Relaxed structures from a DFT study of these cases:
- dicarbonyl(methylcyclopentadienyl)(nitrosyl)molybdenum adsorbed on a full inhibitor layer of aniline (bound by aniline + OH* → C6H6N* + H2O; 4.5 per nm²) on amorphous Al2O3 with 7.2 OH per nm²
- the reaction [C6H6N]* + Mo(MeCp)(CO)2(NO) → [C6H6N]Mo(MeCp)(CO)(NO)* + CO (Mo(MeCp)(CO)2(NO) = dicarbonyl(methylcyclopentadienyl)(nitrosyl)molybdenum) at a full inhibitor layer of aniline (bound by aniline + OH* → C6H6N* + H2O; 4.5 per nm²) on amorphous Al2O3 with 7.2 OH per nm²
- the reaction Mo(MeCp)(CO)2(NO) → Mo(MeCp)(CO)(NO)* + CO (Mo(MeCp)(CO)2(NO) = dicarbonyl(methylcyclopentadienyl)(nitrosyl)molybdenum) at a full inhibitor layer of aniline (bound by aniline + OH* → C6H6N* + H2O; 4.5 per nm²) on amorphous Al2O3 with 7.2 OH per nm²
- the reaction O-H* + Mo(MeCp)(CO)2(NO) → O-Mo(CO)2(NO)* + MeCpH (Mo(MeCp)(CO)2(NO) = dicarbonyl(methylcyclopentadienyl)(nitrosyl)molybdenum) at a full inhibitor layer of aniline (bound by aniline + OH* → C6H6N* + H2O; 4.5 per nm²) on amorphous Al2O3 with 7.2 OH per nm²
- dicarbonyl(methylcyclopentadienyl)(nitrosyl)molybdenum adsorbed on a full inhibitor layer of aniline (bound by aniline + OH* → C6H6N* + H2O; 4.5 per nm²), less one molecule per cell, on amorphous Al2O3 with 7.2 OH per nm²
- the reaction [C6H6N]* + Mo(MeCp)(CO)2(NO) → [C6H6N]Mo(MeCp)(CO)(NO)* + CO (Mo(MeCp)(CO)2(NO) = dicarbonyl(methylcyclopentadienyl)(nitrosyl)molybdenum) at a full inhibitor layer of aniline (bound by aniline + OH* → C6H6N* + H2O; 4.5 per nm²), less one molecule per cell, on amorphous Al2O3 with 7.2 OH per nm²
- the reaction Mo(MeCp)(CO)2(NO) → Mo(MeCp)(CO)(NO)* + CO (Mo(MeCp)(CO)2(NO) = dicarbonyl(methylcyclopentadienyl)(nitrosyl)molybdenum) at a full inhibitor layer of aniline (bound by aniline + OH* → C6H6N* + H2O; 4.5 per nm²), less one molecule per cell, on amorphous Al2O3 with 7.2 OH per nm²
- the reaction O-H* + Mo(MeCp)(CO)2(NO) → O-Mo(CO)2(NO)* + MeCpH (Mo(MeCp)(CO)2(NO) = dicarbonyl(methylcyclopentadienyl)(nitrosyl)molybdenum) at a full inhibitor layer of aniline (bound by aniline + OH* → C6H6N* + H2O; 4.5 per nm²), less one molecule per cell, on amorphous Al2O3 with 7.2 OH per nm²

They can include metastable forms and reference structures, such as a clean host or a free molecule. Learned potentials proposed many of the starting structures, and made any amorphous part.

A slab (Al36C32H41MoN5O60), relaxed in r2SCAN+rVV10 with the first 52 atoms held:
175
Lattice="10.3634 0 0 -0.0736 10.699 0 0 0 32.5" pbc="T T F"
H 0.559 4.656 6
H 9.607 0.713 6.199
H 5.632 10.403 6.731
O 0.467 5.129 6.829
O 9.748 10.666 6.761
H 9.216 6.821 7.071
O 5.081 10.394 7.52
H 5.85 3.325 7.611
H 1.074 0.032 7.696
O 8.667 6.339 7.703
O 9.895 2.857 7.856
O 7.309 9.059 7.923
O 7.394 1.112 8.008
O 5.21 2.731 8.013
O 2.407 3.369 8.13
Al 9.449 4.684 8.081
Al 1.776 5.05 8.104
O 2.843 6.349 8.106
Al 8.641 10.293 8.097
O 1.708 0.529 8.281
Al 1.059 2.227 8.485
Al 5.694 1.061 8.626
O 7.882 4.029 8.639
O 9.609 8.793 8.656
Al 8.473 2.212 8.85
Al 5.698 9.097 8.78
Al 8.071 7.672 8.858
O 3.776 9.044 9.201
Al 3.864 3.176 9.336
O 0.419 4.942 9.326
O 9.387 0.712 9.424
Al 3.141 7.388 9.432
O 4.031 1.361 9.509
O 6.329 7.542 9.528
Al 2.936 10.63 9.5
O 5.972 10.427 9.972
Al 6.879 4.149 10.114
O 0.801 2.328 10.245
O 5.134 4.168 10.174
Al 10.305 8.272 10.16
O 1.593 7.613 10.329
O 9.011 7.104 10.36
O 7.605 2.534 10.503
O 2.728 4.054 10.619
Al 0.226 0.58 10.739
O 4.096 6.629 10.674
Al 0.954 4.024 10.781
O 1.936 10.629 10.955
O 7.274 5.504 11.122
Al 5.875 6.843 11.183
O 9.971 9.604 11.252
Al 4.009 4.947 11.604
Al 5.86 10.111 11.639
Al 8.897 5.919 11.709
O 10.068 4.536 11.96
Al 7.999 1.805 12.091
Al 2.002 7.285 12.082
O 9.721 1.306 12.219
O 6.357 8.456 12.214
O 4.37 10.562 12.506
O 6.86 0.54 12.588
O 2.482 5.656 12.559
O 5.254 5.949 12.607
O 0.291 7.43 12.66
Al 2.531 10.406 12.683
O 4.475 3.586 12.782
Al 10.1 9.131 12.897
O 2.737 8.56 13.066
O 7.594 3.108 13.169
O 2.302 1.425 13.334
O 8.633 5.911 13.513
O 0.871 10.237 13.547
Al 5.998 3.387 13.747
Al 0.333 1.208 13.759
Al 3.511 2.541 13.801
Al 9.714 4.331 13.847
Al 7.097 8.539 13.894
O 8.839 8.586 13.945
Al 5.4 0.238 14.019
Al 2.272 5.415 14.301
Al 5.172 6.177 14.304
O 0.22 2.866 14.418
Al 9.973 7.033 14.435
O 5.089 1.923 14.483
O 0.569 5.503 14.535
O 2.611 3.733 14.791
O 3.529 6.584 14.802
O 6.523 7.163 14.806
O 6.655 10.016 14.829
H 1.663 3.363 14.877
O 6.042 4.735 14.909
Al 2.888 8.338 14.942
O 4.007 9.912 14.937
O 9.364 0.846 15.001
Al 7.671 5.634 15.12
O 1.03 8.003 15.187
O 8.647 4.148 15.357
Al 8.06 0.009 15.837
Al 9.248 2.525 15.832
H 6.724 2.064 15.874
O 8.901 6.741 15.929
H 4.229 9.876 15.883
H 1.896 1.573 16.113
H 0.93 7.909 16.152
H 8.647 7.579 16.365
N 7.438 1.705 16.504
N 3.148 8.419 16.834
H 3.953 0.733 17.15
H 5.601 3.541 17.121
H 4.086 5.926 17.145
H 6.015 8.674 17.079
N 8.566 9.464 17.058
C 1.932 1.437 17.189
H 2.802 9.302 17.214
H 9.538 9.624 17.31
N 10.102 2.469 17.448
C 3.117 6.093 17.599
C 2.575 7.392 17.588
C 3.088 0.935 17.774
C 6.978 2.043 17.818
C 0.84 1.852 17.979
C 6.013 3.039 17.992
C 6.516 8.584 18.037
H 2.85 4.037 18.15
H 9.511 2.825 18.192
C 2.432 5.039 18.187
C 7.86 8.958 18.163
C 1.376 7.595 18.295
H 0.983 8.609 18.36
H 8.264 0.653 18.831
C 1.211 5.249 18.817
C 7.503 1.412 18.946
C 0.699 6.537 18.888
H 4.774 7.812 18.997
C 3.187 0.747 19.149
C 5.815 8.082 19.127
C 5.581 3.387 19.266
H 0.682 4.414 19.253
C 0.95 1.64 19.371
H 4.844 4.173 19.382
H 10.117 6.725 19.383
C 8.472 8.813 19.415
H 9.5 9.138 19.545
H 4.099 0.362 19.587
O 8.544 4.688 19.594
C 2.091 1.093 19.936
H 0.114 1.924 20.004
C 7.046 1.745 20.215
C 6.087 2.736 20.384
C 6.437 7.921 20.36
C 7.769 8.294 20.494
N 8.917 4.672 20.703
H 2.128 0.945 21.01
H 7.448 1.218 21.071
H 2.542 4.249 21.06
H 5.891 7.516 21.204
H 5.74 3.003 21.375
H 1.221 6.696 21.433
H 8.268 8.188 21.451
C 2.594 4.178 22.146
H 2.543 3.124 22.421
Mo 9.513 4.679 22.422
C 0.959 6.202 22.357
C 9.469 2.716 22.542
H 3.571 4.557 22.461
O 9.531 1.568 22.647
C 1.503 4.963 22.801
C 7.648 4.794 23.055
C 0.038 6.679 23.331
H 9.853 7.607 23.295
O 6.563 4.912 23.428
C 0.892 4.678 24.061
C 0.002 5.726 24.388
H 1.087 3.802 24.662
H 9.756 5.787 25.277

A slab (Al36C24H34N4O57), relaxed in r2SCAN+rVV10 with the first 52 atoms held:
155
Lattice="10.3634 0 0 -0.0736 10.699 0 0 0 30" pbc="T T F"
H 0.559 4.656 6
H 9.607 0.713 6.199
H 5.632 10.403 6.731
O 0.467 5.129 6.829
O 9.748 10.666 6.761
H 9.216 6.821 7.071
O 5.081 10.394 7.52
H 5.85 3.325 7.611
H 1.074 0.032 7.696
O 8.667 6.339 7.703
O 9.895 2.857 7.856
O 7.309 9.059 7.923
O 7.394 1.112 8.008
O 5.21 2.731 8.013
O 2.407 3.369 8.13
Al 9.449 4.684 8.081
Al 1.776 5.05 8.104
O 2.843 6.349 8.106
Al 8.641 10.293 8.097
O 1.708 0.529 8.281
Al 1.059 2.227 8.485
Al 5.694 1.061 8.626
O 7.882 4.029 8.639
O 9.609 8.793 8.656
Al 8.473 2.212 8.85
Al 5.698 9.097 8.78
Al 8.071 7.672 8.858
O 3.776 9.044 9.201
Al 3.864 3.176 9.336
O 0.419 4.942 9.326
O 9.387 0.712 9.424
Al 3.141 7.388 9.432
O 4.031 1.361 9.509
O 6.329 7.542 9.528
Al 2.936 10.63 9.5
O 5.972 10.427 9.972
Al 6.879 4.149 10.114
O 0.801 2.328 10.245
O 5.134 4.168 10.174
Al 10.305 8.272 10.16
O 1.593 7.613 10.329
O 9.011 7.104 10.36
O 7.605 2.534 10.503
O 2.728 4.054 10.619
Al 0.226 0.58 10.739
O 4.096 6.629 10.674
Al 0.954 4.024 10.781
O 1.936 10.629 10.955
O 7.274 5.504 11.122
Al 5.875 6.843 11.183
O 9.971 9.604 11.252
Al 4.009 4.947 11.604
Al 5.862 10.111 11.639
Al 8.896 5.921 11.708
O 10.066 4.538 11.957
Al 8.001 1.805 12.09
Al 2.001 7.284 12.083
O 9.721 1.306 12.217
O 6.36 8.456 12.214
O 4.372 10.556 12.51
O 6.859 0.543 12.585
O 2.484 5.656 12.562
O 5.251 5.953 12.609
O 0.29 7.429 12.661
Al 2.534 10.402 12.684
O 4.477 3.585 12.783
Al 10.1 9.13 12.898
O 2.736 8.555 13.075
O 7.597 3.11 13.167
O 2.307 1.423 13.336
O 8.629 5.912 13.511
O 0.875 10.236 13.542
Al 0.343 1.208 13.75
Al 6.001 3.386 13.747
Al 3.513 2.542 13.805
Al 9.711 4.331 13.84
Al 7.096 8.539 13.896
O 8.838 8.587 13.947
Al 5.402 0.236 14.021
Al 2.268 5.416 14.303
Al 5.167 6.18 14.306
O 0.221 2.867 14.402
Al 9.965 7.031 14.438
O 5.092 1.922 14.484
O 0.565 5.503 14.532
O 2.614 3.736 14.794
O 3.525 6.582 14.818
O 6.517 7.166 14.809
O 6.664 10.023 14.826
H 1.67 3.364 14.885
O 6.041 4.736 14.906
O 4.014 9.902 14.943
O 9.385 0.84 14.999
Al 2.878 8.336 14.955
Al 7.668 5.632 15.118
O 1.016 8.002 15.192
O 8.649 4.146 15.354
Al 8.079 0.003 15.831
Al 9.27 2.526 15.819
H 6.748 2.053 15.883
O 8.892 6.741 15.932
H 4.225 9.881 15.892
H 1.903 1.511 16.057
H 0.917 7.939 16.157
H 8.635 7.585 16.362
N 7.472 1.701 16.507
N 3.09 8.444 16.846
N 8.559 9.437 17.047
H 4.025 0.803 17.063
C 1.992 1.473 17.138
H 5.656 3.558 17.099
H 3.896 5.898 17.118
H 5.973 8.78 17.066
H 2.795 9.351 17.21
H 9.535 9.55 17.305
N 10.163 2.508 17.417
C 3.185 1.045 17.708
C 3.001 6.137 17.677
C 2.527 7.464 17.671
C 7.064 2.101 17.818
C 0.931 1.939 17.941
C 6.116 3.116 17.977
C 6.442 8.761 18.044
H 9.597 2.889 18.166
C 7.806 9.051 18.172
H 2.735 4.129 18.375
C 2.36 5.148 18.41
C 1.431 7.756 18.505
H 1.095 8.79 18.571
H 8.387 0.759 18.846
C 7.643 1.535 18.954
H 4.629 8.215 19.028
C 3.353 0.979 19.086
C 5.759 3.555 19.246
C 1.252 5.45 19.196
C 5.684 8.425 19.158
C 1.104 1.83 19.338
H 5.025 4.346 19.348
C 0.809 6.764 19.257
C 8.386 8.965 19.443
H 4.295 0.658 19.511
H 9.437 9.211 19.562
H 0.755 4.671 19.762
C 2.284 1.363 19.892
H -0.042 7.019 19.878
H 0.292 2.151 19.984
C 7.273 1.971 20.219
C 6.334 2.983 20.374
C 6.267 8.35 20.418
C 7.626 8.615 20.549
H 2.379 1.315 20.971
H 7.724 1.504 21.088
H 5.672 8.088 21.283
H 6.049 3.32 21.363
H 8.099 8.562 21.523

A slab (Al36C31H41MoN5O59), relaxed in r2SCAN+rVV10 with the first 52 atoms held:
173
Lattice="10.3634 0 0 -0.0736 10.699 0 0 0 32.5" pbc="T T F"
H 0.559 4.656 6
H 9.607 0.713 6.199
H 5.632 10.403 6.731
O 0.467 5.129 6.829
O 9.748 10.666 6.761
H 9.216 6.821 7.071
O 5.081 10.394 7.52
H 5.85 3.325 7.611
H 1.074 0.032 7.696
O 8.667 6.339 7.703
O 9.895 2.857 7.856
O 7.309 9.059 7.923
O 7.394 1.112 8.008
O 5.21 2.731 8.013
O 2.407 3.369 8.13
Al 9.449 4.684 8.081
Al 1.776 5.05 8.104
O 2.843 6.349 8.106
Al 8.641 10.293 8.097
O 1.708 0.529 8.281
Al 1.059 2.227 8.485
Al 5.694 1.061 8.626
O 7.882 4.029 8.639
O 9.609 8.793 8.656
Al 8.473 2.212 8.85
Al 5.698 9.097 8.78
Al 8.071 7.672 8.858
O 3.776 9.044 9.201
Al 3.864 3.176 9.336
O 0.419 4.942 9.326
O 9.387 0.712 9.424
Al 3.141 7.388 9.432
O 4.031 1.361 9.509
O 6.329 7.542 9.528
Al 2.936 10.63 9.5
O 5.972 10.427 9.972
Al 6.879 4.149 10.114
O 0.801 2.328 10.245
O 5.134 4.168 10.174
Al 10.305 8.272 10.16
O 1.593 7.613 10.329
O 9.011 7.104 10.36
O 7.605 2.534 10.503
O 2.728 4.054 10.619
Al 0.226 0.58 10.739
O 4.096 6.629 10.674
Al 0.954 4.024 10.781
O 1.936 10.629 10.955
O 7.274 5.504 11.122
Al 5.875 6.843 11.183
O 9.971 9.604 11.252
Al 4.009 4.947 11.604
Al 5.873 10.107 11.63
Al 8.896 5.925 11.706
O 10.074 4.558 11.954
Al 8.004 1.801 12.09
Al 2.019 7.247 12.1
O 9.716 1.294 12.196
O 6.381 8.457 12.211
O 4.378 10.566 12.463
O 6.878 0.522 12.587
O 5.265 5.945 12.6
O 4.503 3.553 12.699
O 2.52 5.636 12.664
O 0.302 7.442 12.665
Al 2.539 10.41 12.683
Al 10.117 9.143 12.902
O 2.74 8.561 13.041
O 7.606 3.107 13.169
O 2.289 1.454 13.284
O 8.665 5.945 13.527
O 0.878 10.252 13.562
Al 0.313 1.219 13.736
Al 3.531 2.531 13.721
Al 5.998 3.398 13.693
Al 9.769 4.35 13.836
Al 7.129 8.568 13.88
Al 5.387 0.24 13.986
O 8.877 8.587 14.002
Al 5.199 6.189 14.292
O 5.103 1.925 14.426
O 0.152 2.853 14.369
Al 10.013 7.046 14.422
Al 2.316 5.44 14.479
O 0.585 5.521 14.528
O 3.603 6.67 14.822
O 6.598 7.153 14.755
O 6.615 10.009 14.832
O 9.277 0.833 14.94
O 2.949 3.789 14.851
O 6.068 4.738 14.863
Al 2.921 8.373 14.919
O 3.921 10.012 14.852
Al 7.677 5.623 15.081
O 1.081 8.005 15.181
O 8.688 4.207 15.369
H 6.712 2.146 15.704
Al 9.226 2.535 15.728
H 2.622 3.497 15.719
Al 7.962 0.102 15.846
H 3.973 10.017 15.834
H 1.798 1.705 15.866
O 8.902 6.748 16.081
H 1.007 7.897 16.146
N 7.37 1.844 16.418
H 8.553 7.625 16.359
H 5.469 7.386 16.506
H 5.21 3.388 16.645
H 4.012 1.04 16.735
O 2.213 5.343 16.711
N 3.168 8.588 16.814
C 1.953 1.578 16.933
N 1.199 5.742 17.243
N 8.418 9.724 17.226
N 10.062 2.348 17.35
H 2.51 9.214 17.26
H 9.425 9.829 17.303
C 3.176 1.143 17.417
C 5.036 7.214 17.477
C 6.793 2.326 17.639
C 5.642 3.119 17.599
C 0.88 1.847 17.808
C 3.826 7.852 17.783
H 5.83 9.572 17.852
H 9.419 2.514 18.109
H 6.721 6.108 18.133
C 0.382 8.127 18.134
Mo 10.165 6.315 18.166
O 0.794 9.214 18.271
C 5.771 6.541 18.428
C 7.865 9.759 18.517
H 4.113 4.126 18.692
C 6.484 9.671 18.711
C 3.378 0.908 18.769
C 5.022 3.54 18.765
C 7.335 2.028 18.89
H 8.203 1.396 18.969
H 4.353 0.625 19.13
C 3.39 7.761 19.119
C 1.096 1.574 19.178
H 7.676 4.81 19.306
H 2.499 8.286 19.426
H 10.022 3.538 19.494
H 9.716 10.146 19.532
C 2.316 1.113 19.641
C 8.604 5.248 19.638
C 9.824 4.559 19.749
C 5.331 6.455 19.744
C 8.662 9.958 19.657
H 0.275 1.699 19.877
C 5.55 3.207 20.005
C 5.942 9.711 19.987
C 6.717 2.461 20.057
C 8.805 6.587 20.097
C 4.131 7.068 20.069
H 4.873 9.615 20.102
C 0.439 5.467 20.233
H 8.049 7.354 20.178
H 1.482 5.248 20.412
H 5.91 5.937 20.496
C 10.171 6.712 20.503
H 2.443 0.92 20.701
H 0.359 8.793 20.776
H 5.056 3.528 20.914
C 8.112 10.005 20.929
H 7.156 2.188 21.01
H 3.78 7.044 21.096
C 6.744 9.859 21.111
C 0.453 7.825 21.261
H 1.511 7.613 21.411
H 8.764 10.172 21.781
H 6.306 9.885 22.101
H -0.018 7.906 22.244

A slab (Al36C32H41MoN5O60), relaxed in r2SCAN+rVV10 with the first 52 atoms held:
175
Lattice="10.3634 0 0 -0.0736 10.699 0 0 0 32.5" pbc="T T F"
H 0.559 4.656 6
H 9.607 0.713 6.199
H 5.632 10.403 6.731
O 0.467 5.129 6.829
O 9.748 10.666 6.761
H 9.216 6.821 7.071
O 5.081 10.394 7.52
H 5.85 3.325 7.611
H 1.074 0.032 7.696
O 8.667 6.339 7.703
O 9.895 2.857 7.856
O 7.309 9.059 7.923
O 7.394 1.112 8.008
O 5.21 2.731 8.013
O 2.407 3.369 8.13
Al 9.449 4.684 8.081
Al 1.776 5.05 8.104
O 2.843 6.349 8.106
Al 8.641 10.293 8.097
O 1.708 0.529 8.281
Al 1.059 2.227 8.485
Al 5.694 1.061 8.626
O 7.882 4.029 8.639
O 9.609 8.793 8.656
Al 8.473 2.212 8.85
Al 5.698 9.097 8.78
Al 8.071 7.672 8.858
O 3.776 9.044 9.201
Al 3.864 3.176 9.336
O 0.419 4.942 9.326
O 9.387 0.712 9.424
Al 3.141 7.388 9.432
O 4.031 1.361 9.509
O 6.329 7.542 9.528
Al 2.936 10.63 9.5
O 5.972 10.427 9.972
Al 6.879 4.149 10.114
O 0.801 2.328 10.245
O 5.134 4.168 10.174
Al 10.305 8.272 10.16
O 1.593 7.613 10.329
O 9.011 7.104 10.36
O 7.605 2.534 10.503
O 2.728 4.054 10.619
Al 0.226 0.58 10.739
O 4.096 6.629 10.674
Al 0.954 4.024 10.781
O 1.936 10.629 10.955
O 7.274 5.504 11.122
Al 5.875 6.843 11.183
O 9.971 9.604 11.252
Al 4.009 4.947 11.604
Al 5.877 10.105 11.641
Al 8.887 5.921 11.714
O 10.044 4.515 11.939
Al 8.014 1.797 12.083
Al 2.006 7.276 12.075
O 9.737 1.303 12.232
O 6.358 8.445 12.222
O 4.382 10.552 12.5
O 6.875 0.538 12.589
O 2.503 5.665 12.579
O 5.252 5.957 12.618
O 0.284 7.437 12.627
O 4.514 3.566 12.747
Al 2.542 10.392 12.688
Al 10.1 9.138 12.893
O 2.747 8.546 13.056
O 7.642 3.102 13.175
O 2.306 1.42 13.323
O 8.605 5.907 13.511
O 0.877 10.226 13.568
Al 6.028 3.389 13.728
Al 0.36 1.206 13.766
Al 3.528 2.541 13.761
Al 9.648 4.306 13.812
Al 7.092 8.492 13.905
O 8.831 8.609 13.93
Al 5.387 0.222 14.023
Al 2.258 5.43 14.33
Al 5.189 6.148 14.322
O 0.541 5.464 14.441
Al 9.963 6.997 14.353
O 5.101 1.918 14.471
O 0.236 2.86 14.457
H 1.61 3.359 14.719
O 2.592 3.724 14.721
O 6.64 9.99 14.828
O 6.044 4.702 14.911
O 3.548 6.572 14.863
O 6.517 7.15 14.874
Al 2.889 8.316 14.933
O 3.948 9.937 14.915
O 9.37 0.862 15.022
O 1.059 7.939 15.14
O 8.656 4.113 15.347
Al 7.652 5.619 15.339
H 6.772 2.002 15.823
Al 7.997 10.663 15.795
Al 9.239 2.52 15.859
O 8.998 6.792 15.869
H 3.993 9.984 15.89
H 1.039 7.649 16.068
H 1.893 2.368 16.307
H 8.742 7.631 16.308
N 7.426 1.65 16.522
N 2.979 8.543 16.844
H 5.394 3.329 16.886
H 3.974 1.244 16.952
O 1.482 5.837 16.993
H 5.06 6.837 17.01
N 8.689 9.426 16.973
H 9.704 9.476 17.006
C 1.911 1.738 17.181
H 2.301 9.234 17.157
O 7.43 5.446 17.356
C 3.091 1.121 17.566
N 9.961 2.371 17.64
N 0.671 5.202 17.595
H 6.121 9.16 17.579
C 6.798 1.962 17.771
C 5.72 2.853 17.804
C 8.394 4.972 17.896
C 4.47 6.928 17.913
C 3.366 7.794 17.936
C 0.769 1.64 17.97
H 9.196 1.96 18.173
C 8.169 9.141 18.239
C 6.786 9.085 18.436
C 3.166 0.415 18.758
Mo 9.97 4.354 18.753
H 8.025 0.674 18.995
C 7.222 1.4 18.977
C 5.052 3.119 18.989
H 4.189 3.772 18.97
H 5.762 5.646 19.002
C 0.823 0.861 19.129
C 4.883 6.268 19.058
H 4.027 10.67 19.073
C 2.677 7.904 19.163
H 1.786 8.517 19.194
H 10.079 8.97 19.205
C 9.004 8.969 19.352
C 2.02 0.285 19.533
H 10.301 0.766 19.749
C 6.26 8.971 19.713
H 5.186 8.939 19.842
C 6.567 1.694 20.168
C 5.471 2.544 20.182
C 4.228 6.434 20.273
C 3.115 7.268 20.311
H 2.02 5.135 20.424
H 1.984 10.429 20.463
C 1.006 4.82 20.614
H 7.483 6.256 20.592
H 10.225 6.745 20.573
C 8.47 8.867 20.629
C 10.229 5.672 20.682
H 1.205 2.622 20.773
C 0.571 3.493 20.781
C 7.093 8.888 20.822
H 6.959 4.589 20.897
C 9.08 4.865 20.922
C 9.517 3.514 20.958
H 6.902 1.214 21.08
H 4.94 2.746 21.105
H 8.875 2.662 21.122
C 7.692 5.352 21.162
H 4.584 5.933 21.167
H 2.566 7.406 21.238
H 9.136 8.766 21.481
H 6.673 8.805 21.817
H 7.564 5.591 22.222
C 10.075 5.045 23.931
O 0.772 4.668 23.989

A slab (Al36C31H41MoN5O59), relaxed in r2SCAN+rVV10 with the first 52 atoms held:
173
Lattice="10.3634 0 0 -0.0736 10.699 0 0 0 32.5" pbc="T T F"
H 0.559 4.656 6
H 9.607 0.713 6.199
H 5.632 10.403 6.731
O 0.467 5.129 6.829
O 9.748 10.666 6.761
H 9.216 6.821 7.071
O 5.081 10.394 7.52
H 5.85 3.325 7.611
H 1.074 0.032 7.696
O 8.667 6.339 7.703
O 9.895 2.857 7.856
O 7.309 9.059 7.923
O 7.394 1.112 8.008
O 5.21 2.731 8.013
O 2.407 3.369 8.13
Al 9.449 4.684 8.081
Al 1.776 5.05 8.104
O 2.843 6.349 8.106
Al 8.641 10.293 8.097
O 1.708 0.529 8.281
Al 1.059 2.227 8.485
Al 5.694 1.061 8.626
O 7.882 4.029 8.639
O 9.609 8.793 8.656
Al 8.473 2.212 8.85
Al 5.698 9.097 8.78
Al 8.071 7.672 8.858
O 3.776 9.044 9.201
Al 3.864 3.176 9.336
O 0.419 4.942 9.326
O 9.387 0.712 9.424
Al 3.141 7.388 9.432
O 4.031 1.361 9.509
O 6.329 7.542 9.528
Al 2.936 10.63 9.5
O 5.972 10.427 9.972
Al 6.879 4.149 10.114
O 0.801 2.328 10.245
O 5.134 4.168 10.174
Al 10.305 8.272 10.16
O 1.593 7.613 10.329
O 9.011 7.104 10.36
O 7.605 2.534 10.503
O 2.728 4.054 10.619
Al 0.226 0.58 10.739
O 4.096 6.629 10.674
Al 0.954 4.024 10.781
O 1.936 10.629 10.955
O 7.274 5.504 11.122
Al 5.875 6.843 11.183
O 9.971 9.604 11.252
Al 4.009 4.947 11.604
Al 5.878 10.106 11.641
Al 8.887 5.921 11.714
O 10.044 4.515 11.938
Al 8.014 1.797 12.083
Al 2.006 7.276 12.075
O 9.737 1.304 12.232
O 6.358 8.445 12.223
O 4.382 10.552 12.5
O 6.875 0.538 12.589
O 2.503 5.665 12.578
O 5.252 5.957 12.618
O 0.284 7.438 12.627
O 4.514 3.566 12.747
Al 2.542 10.392 12.688
Al 10.1 9.138 12.893
O 2.747 8.546 13.057
O 7.643 3.102 13.176
O 2.306 1.42 13.322
O 8.606 5.908 13.51
O 0.877 10.226 13.568
Al 6.029 3.389 13.728
Al 0.36 1.206 13.766
Al 3.528 2.541 13.76
Al 9.647 4.307 13.812
Al 7.092 8.491 13.906
O 8.83 8.61 13.931
Al 5.386 0.222 14.024
Al 2.257 5.43 14.328
Al 5.189 6.148 14.323
O 0.541 5.464 14.442
Al 9.963 6.996 14.353
O 5.101 1.918 14.471
O 0.235 2.86 14.457
H 1.608 3.359 14.717
O 2.591 3.724 14.72
O 6.639 9.989 14.827
O 6.043 4.702 14.911
O 3.547 6.572 14.863
O 6.517 7.15 14.876
Al 2.888 8.316 14.933
O 3.946 9.938 14.915
O 9.37 0.862 15.022
O 1.059 7.939 15.14
O 8.656 4.114 15.348
Al 7.651 5.618 15.346
H 6.772 2.002 15.82
Al 7.996 10.663 15.794
Al 9.238 2.521 15.859
O 8.998 6.793 15.869
H 3.99 9.986 15.89
H 1.039 7.646 16.068
H 1.893 2.389 16.317
H 8.742 7.631 16.308
N 7.425 1.65 16.52
N 2.98 8.541 16.844
H 5.395 3.334 16.878
H 3.973 1.257 16.951
O 1.474 5.843 16.999
H 5.068 6.844 17.012
N 8.687 9.427 16.974
H 9.702 9.475 17.007
C 1.91 1.749 17.182
H 2.298 9.228 17.158
O 7.429 5.448 17.354
C 3.089 1.128 17.563
N 9.958 2.372 17.641
N 0.665 5.206 17.601
H 6.118 9.172 17.581
C 6.794 1.964 17.768
C 5.719 2.858 17.797
C 8.39 4.973 17.899
C 4.476 6.931 17.914
C 3.368 7.792 17.936
C 0.766 1.642 17.968
H 9.193 1.959 18.173
C 8.167 9.14 18.239
C 6.783 9.091 18.437
C 3.163 0.412 18.749
Mo 9.965 4.354 18.758
H 8.018 0.676 18.996
C 7.215 1.402 18.975
C 5.048 3.125 18.98
H 4.187 3.78 18.959
H 5.773 5.654 19.004
C 0.819 0.852 19.12
C 4.89 6.273 19.059
H 4.023 10.664 19.061
C 2.677 7.897 19.162
H 1.781 8.504 19.191
H 10.076 8.956 19.203
C 9.002 8.961 19.351
C 2.016 0.275 19.521
H 10.296 0.751 19.737
C 6.259 8.976 19.714
H 5.184 8.948 19.844
C 6.557 1.698 20.164
C 5.463 2.551 20.175
C 4.233 6.434 20.274
C 3.115 7.262 20.31
H 2.02 5.126 20.426
H 1.979 10.412 20.447
C 1.006 4.809 20.619
H 7.484 6.249 20.619
H 10.226 6.735 20.591
C 8.468 8.859 20.628
C 10.23 5.661 20.694
H 1.204 2.61 20.758
C 0.571 3.481 20.777
C 7.091 8.887 20.822
H 6.959 4.581 20.909
C 9.081 4.853 20.93
C 9.517 3.502 20.955
H 6.888 1.218 21.077
H 8.875 2.648 21.114
H 4.929 2.753 21.096
C 7.694 5.339 21.179
H 4.59 5.934 21.167
H 2.563 7.396 21.236
H 9.135 8.754 21.478
H 6.672 8.804 21.817
H 7.565 5.569 22.242
